Relaxed structures from a DFT study of MoI2 adsorbed on Mo(110) precovered with 10.7 N per nm²

They can include metastable forms and reference structures, such as a clean host or a free molecule. Learned potentials proposed many of the starting structures, and made any amorphous part.

A slab (I2Mo65N12), relaxed in rev-vdW-DF2 with the first 32 atoms held:
79
Lattice="10.9074 0 0 -3.6358 10.2836 0 0 0 25" pbc="T T F"
Mo 0 0 6
Mo 2.727 0 6
Mo 5.454 0 6
Mo 8.181 0 6
Mo -0.909 2.571 6
Mo 1.818 2.571 6
Mo 4.545 2.571 6
Mo 7.272 2.571 6
Mo -1.818 5.142 6
Mo 0.909 5.142 6
Mo 3.636 5.142 6
Mo 6.363 5.142 6
Mo -2.727 7.713 6
Mo 0 7.713 6
Mo 2.727 7.713 6
Mo 5.454 7.713 6
Mo 0.909 1.285 8.226
Mo 3.636 1.285 8.226
Mo 6.363 1.285 8.226
Mo 9.089 1.285 8.226
Mo 0 3.856 8.226
Mo 2.727 3.856 8.226
Mo 5.454 3.856 8.226
Mo 8.181 3.856 8.226
Mo -0.909 6.427 8.226
Mo 1.818 6.427 8.226
Mo 4.545 6.427 8.226
Mo 7.272 6.427 8.226
Mo -1.818 8.998 8.226
Mo 0.909 8.998 8.226
Mo 3.636 8.998 8.226
Mo 6.363 8.998 8.226
Mo 0.011 0.023 10.424
Mo 1.832 2.616 10.39
Mo 7.281 2.603 10.417
Mo -1.813 5.126 10.439
Mo 0.897 5.143 10.449
Mo 3.627 5.135 10.396
Mo 6.375 5.138 10.447
Mo -0.008 7.686 10.441
Mo 5.441 7.696 10.4
Mo 4.572 2.565 10.467
Mo 9.99 2.564 10.527
Mo 2.68 7.717 10.453
Mo 8.153 7.712 10.502
Mo -0.918 10.265 10.516
Mo 1.842 10.275 10.518
Mo 8.238 0 10.552
Mo 4.435 6.438 12.437
Mo 1.226 1.328 12.499
Mo 2.805 3.791 12.576
N 5.49 0.021 12.712
N 8.272 0.059 12.655
Mo 6.85 1.469 12.663
Mo 8.304 3.899 12.674
Mo -1.001 6.371 12.662
Mo 0.52 8.826 12.685
Mo 6.012 8.878 12.736
N 2.748 0.001 12.814
Mo 4.064 1.495 12.838
Mo 0.139 3.888 12.831
Mo 7.163 6.394 12.826
Mo -2.285 8.848 12.839
Mo 5.543 4.038 12.903
Mo 1.812 6.301 12.88
Mo 3.292 8.841 13.039
Mo 9.686 1.416 13.187
N -3.548 10.249 13.626
N 6.932 2.979 13.814
N 0.382 7.309 13.802
N 4.115 3.01 13.92
N 1.544 4.642 13.888
N -2.329 7.228 13.879
N 9.662 3.107 13.999
N 5.657 5.699 14.023
N 3.284 7.111 14.044
Mo 5.115 7.489 14.75
I 3.57 9.706 15.773
I 6.727 7.574 16.85

A slab (I2Mo65N12), relaxed in rev-vdW-DF2 with the first 32 atoms held:
79
Lattice="10.9074 0 0 -3.6358 10.2836 0 0 0 25" pbc="T T F"
Mo 0 0 6
Mo 2.727 0 6
Mo 5.454 0 6
Mo 8.181 0 6
Mo -0.909 2.571 6
Mo 1.818 2.571 6
Mo 4.545 2.571 6
Mo 7.272 2.571 6
Mo -1.818 5.142 6
Mo 0.909 5.142 6
Mo 3.636 5.142 6
Mo 6.363 5.142 6
Mo -2.727 7.713 6
Mo 0 7.713 6
Mo 2.727 7.713 6
Mo 5.454 7.713 6
Mo 0.909 1.285 8.226
Mo 3.636 1.285 8.226
Mo 6.363 1.285 8.226
Mo 9.089 1.285 8.226
Mo 0 3.856 8.226
Mo 2.727 3.856 8.226
Mo 5.454 3.856 8.226
Mo 8.181 3.856 8.226
Mo -0.909 6.427 8.226
Mo 1.818 6.427 8.226
Mo 4.545 6.427 8.226
Mo 7.272 6.427 8.226
Mo -1.818 8.998 8.226
Mo 0.909 8.998 8.226
Mo 3.636 8.998 8.226
Mo 6.363 8.998 8.226
Mo 0.02 0.008 10.433
Mo 1.853 2.597 10.447
Mo 7.301 2.607 10.431
Mo 0.9 5.141 10.416
Mo 3.638 5.123 10.373
Mo 6.379 5.14 10.437
Mo 9.079 5.16 10.414
Mo -0.016 7.69 10.439
Mo 5.444 7.694 10.392
Mo -0.874 2.568 10.511
Mo 4.584 2.58 10.478
Mo 2.685 7.709 10.454
Mo 8.149 7.727 10.517
Mo 1.837 10.27 10.525
Mo -0.927 10.263 10.556
Mo 4.583 10.279 10.571
Mo 4.438 6.417 12.42
Mo 2.784 3.876 12.648
N 5.484 0.008 12.724
Mo 1.308 1.381 12.725
Mo 6.83 1.466 12.687
Mo 0.072 3.918 12.676
Mo 8.275 3.914 12.659
Mo 1.798 6.338 12.714
Mo -0.991 6.365 12.674
Mo 0.536 8.804 12.693
Mo 5.97 8.844 12.711
N 8.197 0.003 12.764
Mo 4.085 1.48 12.774
Mo 7.149 6.402 12.85
Mo 9.626 1.393 12.914
Mo 5.528 4.044 12.897
Mo -2.311 8.844 12.894
N -0.882 10.244 12.925
Mo 3.263 8.784 13.101
N 7.274 10.242 13.537
N 1.448 2.965 13.786
N 6.926 2.966 13.819
N 0.397 7.251 13.79
N 4.155 2.966 13.892
N 9.633 3.045 13.85
N -2.331 7.223 13.903
N 5.635 5.688 14.034
N 3.225 6.972 14.011
Mo 5.033 7.442 14.771
I 3.372 9.52 15.836
I 6.69 7.614 16.833

A slab (I2Mo65N12), relaxed in rev-vdW-DF2 with the first 32 atoms held:
79
Lattice="10.9074 0 0 -3.6358 10.2836 0 0 0 25" pbc="T T F"
Mo 0 0 6
Mo 2.727 0 6
Mo 5.454 0 6
Mo 8.181 0 6
Mo -0.909 2.571 6
Mo 1.818 2.571 6
Mo 4.545 2.571 6
Mo 7.272 2.571 6
Mo -1.818 5.142 6
Mo 0.909 5.142 6
Mo 3.636 5.142 6
Mo 6.363 5.142 6
Mo -2.727 7.713 6
Mo 0 7.713 6
Mo 2.727 7.713 6
Mo 5.454 7.713 6
Mo 0.909 1.285 8.226
Mo 3.636 1.285 8.226
Mo 6.363 1.285 8.226
Mo 9.089 1.285 8.226
Mo 0 3.856 8.226
Mo 2.727 3.856 8.226
Mo 5.454 3.856 8.226
Mo 8.181 3.856 8.226
Mo -0.909 6.427 8.226
Mo 1.818 6.427 8.226
Mo 4.545 6.427 8.226
Mo 7.272 6.427 8.226
Mo -1.818 8.998 8.226
Mo 0.909 8.998 8.226
Mo 3.636 8.998 8.226
Mo 6.363 8.998 8.226
Mo 5.454 0.024 10.436
Mo 1.824 2.604 10.434
Mo 7.274 2.64 10.357
Mo 6.359 5.144 10.449
Mo 5.438 7.668 10.4
Mo 4.578 10.272 10.45
Mo 7.272 10.273 10.415
Mo 9.989 2.547 10.541
Mo 4.567 2.568 10.461
Mo -1.802 5.125 10.469
Mo 0.917 5.135 10.452
Mo 3.625 5.148 10.5
Mo 0.004 7.673 10.454
Mo 2.705 7.748 10.508
Mo 8.182 7.688 10.5
Mo -0.939 10.254 10.519
Mo 6.856 1.456 12.55
Mo 6.099 8.999 12.49
N 8.321 0.128 12.585
Mo 1.079 1.289 12.566
Mo 2.777 3.763 12.674
Mo 8.269 3.803 12.72
Mo 5.502 3.963 12.738
Mo -0.927 6.415 12.669
Mo 4.527 6.587 12.703
Mo 0.597 8.923 12.693
N -0.944 10.279 12.713
Mo 4.026 1.4 12.752
Mo 0.081 3.839 12.81
Mo 1.808 6.33 12.823
Mo 7.228 6.341 12.81
Mo 3.203 9.018 12.843
Mo -2.306 8.815 12.935
Mo 9.571 1.408 13.628
N 5.52 0.251 13.689
N -3.6 10.201 13.735
N 5.772 5.587 13.825
N 0.384 7.418 13.795
N 1.473 4.704 13.853
N -2.333 7.205 13.929
N 3.17 7.4 13.866
N 4.07 2.977 14.018
N 6.856 3.013 13.98
N 9.632 3.224 14.103
Mo 5.537 1.929 14.85
I 8.096 0.629 15.946
I 4.538 1.69 17.291

A slab (I2Mo65N12), relaxed in rev-vdW-DF2 with the first 32 atoms held:
79
Lattice="10.9074 0 0 -3.6358 10.2836 0 0 0 25" pbc="T T F"
Mo 0 0 6
Mo 2.727 0 6
Mo 5.454 0 6
Mo 8.181 0 6
Mo -0.909 2.571 6
Mo 1.818 2.571 6
Mo 4.545 2.571 6
Mo 7.272 2.571 6
Mo -1.818 5.142 6
Mo 0.909 5.142 6
Mo 3.636 5.142 6
Mo 6.363 5.142 6
Mo -2.727 7.713 6
Mo 0 7.713 6
Mo 2.727 7.713 6
Mo 5.454 7.713 6
Mo 0.909 1.285 8.226
Mo 3.636 1.285 8.226
Mo 6.363 1.285 8.226
Mo 9.089 1.285 8.226
Mo 0 3.856 8.226
Mo 2.727 3.856 8.226
Mo 5.454 3.856 8.226
Mo 8.181 3.856 8.226
Mo -0.909 6.427 8.226
Mo 1.818 6.427 8.226
Mo 4.545 6.427 8.226
Mo 7.272 6.427 8.226
Mo -1.818 8.998 8.226
Mo 0.909 8.998 8.226
Mo 3.636 8.998 8.226
Mo 6.363 8.998 8.226
Mo 0.031 0.014 10.406
Mo 1.833 2.615 10.374
Mo 3.635 5.107 10.383
Mo 2.685 7.713 10.448
Mo 5.435 7.702 10.393
Mo 8.155 7.671 10.436
Mo -0.917 10.268 10.445
Mo 4.578 2.549 10.523
Mo -0.901 2.568 10.475
Mo 7.272 2.586 10.463
Mo -1.798 5.12 10.471
Mo 6.394 5.124 10.459
Mo 0.886 5.16 10.462
Mo 0 7.708 10.487
Mo 4.582 10.281 10.534
Mo 1.778 10.271 10.585
Mo 4.455 6.375 12.415
Mo 1.537 1.311 12.565
Mo 2.894 3.741 12.629
Mo -2.106 8.903 12.594
N 8.281 0.008 12.655
Mo 6.848 1.44 12.735
Mo 7.158 6.416 12.732
Mo 6.063 8.817 12.726
N 1.862 10.25 12.696
Mo 9.709 1.407 12.821
Mo 0.212 3.843 12.773
Mo 8.33 3.942 12.814
Mo 1.833 6.303 12.824
Mo -0.99 6.42 12.804
Mo 5.59 3.995 12.902
Mo 0.462 8.841 12.897
Mo 3.327 8.8 12.979
Mo 4.111 1.432 13.152
N -3.514 10.24 13.189
N -0.846 10.254 13.576
N 1.586 4.62 13.83
N 6.977 2.924 13.888
N 9.78 2.944 13.887
N 8.598 5.599 13.873
N 0.434 7.243 13.903
N 4.176 3.068 14.032
N 5.682 5.682 13.995
N 3.305 7.079 13.994
Mo 5.168 7.466 14.701
I 3.562 9.623 15.764
I 7.053 7.786 16.541

A slab (Mo64N12), relaxed in rev-vdW-DF2 with the first 32 atoms held:
76
Lattice="10.9074 0 0 -3.6358 10.2836 0 0 0 25" pbc="T T F"
Mo 0 0 6
Mo 2.727 0 6
Mo 5.454 0 6
Mo 8.181 0 6
Mo -0.909 2.571 6
Mo 1.818 2.571 6
Mo 4.545 2.571 6
Mo 7.272 2.571 6
Mo -1.818 5.142 6
Mo 0.909 5.142 6
Mo 3.636 5.142 6
Mo 6.363 5.142 6
Mo -2.727 7.713 6
Mo 0 7.713 6
Mo 2.727 7.713 6
Mo 5.454 7.713 6
Mo 0.909 1.285 8.226
Mo 3.636 1.285 8.226
Mo 6.363 1.285 8.226
Mo 9.089 1.285 8.226
Mo 0 3.856 8.226
Mo 2.727 3.856 8.226
Mo 5.454 3.856 8.226
Mo 8.181 3.856 8.226
Mo -0.909 6.427 8.226
Mo 1.818 6.427 8.226
Mo 4.545 6.427 8.226
Mo 7.272 6.427 8.226
Mo -1.818 8.998 8.226
Mo 0.909 8.998 8.226
Mo 3.636 8.998 8.226
Mo 6.363 8.998 8.226
Mo 0.001 0.001 10.414
Mo 5.454 0.002 10.42
Mo 1.834 2.622 10.376
Mo 7.282 2.608 10.423
Mo -1.817 5.142 10.432
Mo 6.356 5.127 10.444
Mo 0.918 5.154 10.441
Mo -0.016 7.675 10.446
Mo 5.434 7.663 10.39
Mo 8.194 0.026 10.54
Mo 4.563 2.531 10.518
Mo -0.897 2.57 10.484
Mo 3.638 5.138 10.478
Mo 2.703 7.748 10.492
Mo 8.17 7.711 10.476
Mo -0.901 10.266 10.54
Mo 1.257 1.368 12.476
Mo 6.05 8.919 12.496
Mo 8.26 3.865 12.64
Mo -0.97 6.402 12.645
Mo 4.523 6.516 12.647
Mo 6.734 1.404 12.668
Mo 2.771 3.744 12.653
Mo 0.558 8.871 12.732
N 2.741 0.009 12.761
N 8.205 0.011 12.787
Mo 0.084 3.913 12.818
Mo 5.503 3.941 12.793
Mo 1.782 6.327 12.774
Mo 7.206 6.37 12.819
Mo 9.628 1.419 12.912
Mo -2.311 8.858 12.869
Mo 3.19 8.882 12.88
Mo 4.134 1.388 12.999
N -3.609 10.28 13.507
N 1.848 10.27 13.542
N 6.941 2.938 13.778
N 1.501 4.701 13.84
N 5.792 5.577 13.846
N 0.34 7.336 13.8
N 4.079 3.002 13.946
N 9.647 3.019 13.91
N -2.359 7.271 13.9
N 3.193 7.286 13.887
